Relaxed surfaces of CuMnCs2Se2S2 (Fdd2)

Miller indices refer to the conventional cell with roughly a = 14.1 Å, b = 24.8 Å, c = 5.7 Å. A slab's termination, or an adsorbate's site, needn't be the most stable one. Unless it was free, the lattice is the bulk crystal's, which may come from another functional.

A (010) slab (4 Cs, 2 Cu, 2 Mn, 4 S and 4 Se atoms, net moment 4 μB), relaxed in r2SCAN:
16
Lattice="5.7175 0 0 -2.8587 7.0025 0 0 0 26.1318" pbc="T T F"
Cs 2.85 6.915 8.268
Se 2.744 2.305 8.564
S 0.084 4.795 8.808
Cu -1.394 3.493 9.943
Mn 1.362 3.504 9.919
S 0.101 2.232 11.092
Se 2.742 4.726 11.275
Cs 2.786 0.039 11.736
Cs 1.356 3.54 14.395
Se 4.172 1.225 14.857
S -1.328 5.733 15.04
Mn 2.791 0.003 16.213
Cu -2.823 6.994 16.189
S 1.513 1.294 17.324
Se 1.315 5.806 17.568
Cs 4.279 3.414 17.864

A (010) slab (8 Cs, 4 Cu, 4 Mn, 8 S and 8 Se atoms, net moment 8 μB), relaxed in r2SCAN:
32
Lattice="5.7175 0 0 0 14.2731 0 0 0 26.9081" pbc="T T F"
Cs 3.611 3.809 8.79
Cs 0.623 10.906 8.771
Se 3.421 8.419 9.028
Se 3.483 13.156 9.095
S 0.833 1.412 9.192
S 0.774 5.93 9.387
Mn 2.102 0.174 10.366
Cu 5.076 0.164 10.394
Mn 2.048 7.282 10.437
Cu 4.995 7.278 10.455
S 0.774 8.641 11.5
Se 3.482 1.512 11.607
S 0.861 13.242 11.624
Se 3.404 6.166 11.903
Cs 0.601 3.638 12.209
Cs 3.607 10.678 12.227
Cs 0.748 7.031 14.681
Cs 3.459 14.07 14.699
Se 0.545 11.542 15.005
Se 0.623 1.923 15.301
S 3.72 4.466 15.284
S 3.632 9.068 15.408
Cu 2.217 3.271 16.514
Mn 4.961 3.262 16.542
Cu 2.136 10.43 16.454
Mn 4.907 10.427 16.471
S 3.633 11.779 17.521
S 3.692 2.024 17.716
Se 0.624 4.553 17.813
Se 0.562 9.29 17.88
Cs 3.482 6.803 18.137
Cs 0.753 13.9 18.118

A (120) slab (12 Cs, 6 Cu, 6 Mn, 12 S and 12 Se atoms, net moment 12 μB), relaxed in r2SCAN with the first 21 atoms held:
48
Lattice="5.7175 0 0 -2.8587 18.7303 0 0 0 31.529" pbc="T T F"
S -1.33 15.577 12.84
Cs 2.793 7.491 13.208
Cs -1.496 11.892 13.525
Se 2.752 3.788 14.039
Se 1.323 17.515 14.4
Mn -0.061 15.708 14.551
Cu 2.906 15.708 14.551
Se 1.323 13.9 14.703
Se -0.106 8.897 15.063
Cs 1.363 0.793 15.577
Cs -0.066 5.194 15.894
S -1.33 15.839 16.263
S 2.958 10.675 16.804
S 2.958 7.245 16.948
Cu 1.477 8.96 16.876
Mn 4.227 8.96 16.876
S 4.388 2.082 17.49
Cs -0.066 12.727 17.858
Cs 1.363 17.128 18.175
Se -0.106 9.024 18.689
Se 1.323 4.021 19.05
S 1.472 10.284 8.313
Cs 1.19 6.793 9.027
Se -1.569 12.236 9.796
Cu 0.009 10.426 10.015
Mn 2.751 10.433 9.965
Se 4.124 8.612 10.124
Se 2.729 3.717 10.397
Cs 1.338 14.027 10.992
Cs 2.914 0.223 11.424
S 1.505 10.571 11.726
Mn 1.366 3.752 12.219
Cu 4.317 3.754 12.199
S 0.089 5.46 12.196
S 0.098 2.029 12.304
Mn -0.056 2.2 19.204
Cu 2.923 2.197 19.22
Se 1.337 0.395 19.287
Se 2.77 14.22 19.59
Cs 4.142 5.813 20.009
Cs 2.913 10.755 20.551
S 4.414 2.291 20.918
S 0.107 12.554 21.431
Cu -1.366 14.287 21.419
Mn 1.4 14.258 21.444
S 0.148 15.996 21.39
Cs 2.984 17.819 22.373
Se 2.776 14.229 23.216

A (130) slab (12 Cs, 6 Cu, 6 Mn, 12 S and 12 Se atoms, net moment 12 μB), relaxed in r2SCAN:
48
Lattice="5.7175 0 0 0 24.4131 0 0 0 27.0503" pbc="T T F"
Se 5.611 12.259 8.29
S 1.483 24.296 8.331
Se 4.145 2.096 9.426
S 2.956 14.219 9.758
Cs 1.217 21.092 9.839
Mn 2.751 0.357 9.929
Cs 0.111 8.976 9.867
Cu 0.01 0.362 9.961
Mn 4.244 12.541 10.047
Cu 1.478 12.521 10.06
Cs 0.059 16.133 10.222
Cs 1.332 4.08 10.262
S 2.988 10.844 10.424
Se 4.129 23.022 10.46
S 1.496 0.809 11.623
Se 2.751 18.225 11.718
S 4.417 5.977 11.832
Se 5.624 12.881 11.857
Se 1.349 8.105 13.13
Cs 4.214 2.356 13.175
S 0.096 20.229 13.223
Cs 2.795 14.603 13.316
Cu 2.938 6.336 13.525
Mn 5.679 6.336 13.525
Mn 1.372 18.543 13.525
Cu 4.326 18.543 13.525
Cs 2.795 22.483 13.734
S 0.096 16.856 13.828
Se 1.349 4.568 13.92
Cs 4.214 10.316 13.875
S 4.417 6.696 15.218
Se 5.624 24.205 15.194
Se 2.751 18.86 15.333
S 1.496 11.863 15.427
S 2.988 1.829 16.626
Se 4.129 14.064 16.591
Cs 1.332 8.592 16.788
Cs 0.059 20.953 16.829
Mn 4.244 0.131 17.004
Cu 1.478 0.151 16.99
Cu 0.01 12.31 17.089
Mn 2.751 12.316 17.122
Cs 0.111 3.697 17.184
Cs 1.217 15.993 17.211
S 2.956 22.866 17.292
Se 4.145 10.576 17.624
S 1.483 12.789 18.72
Se 5.611 0.413 18.761
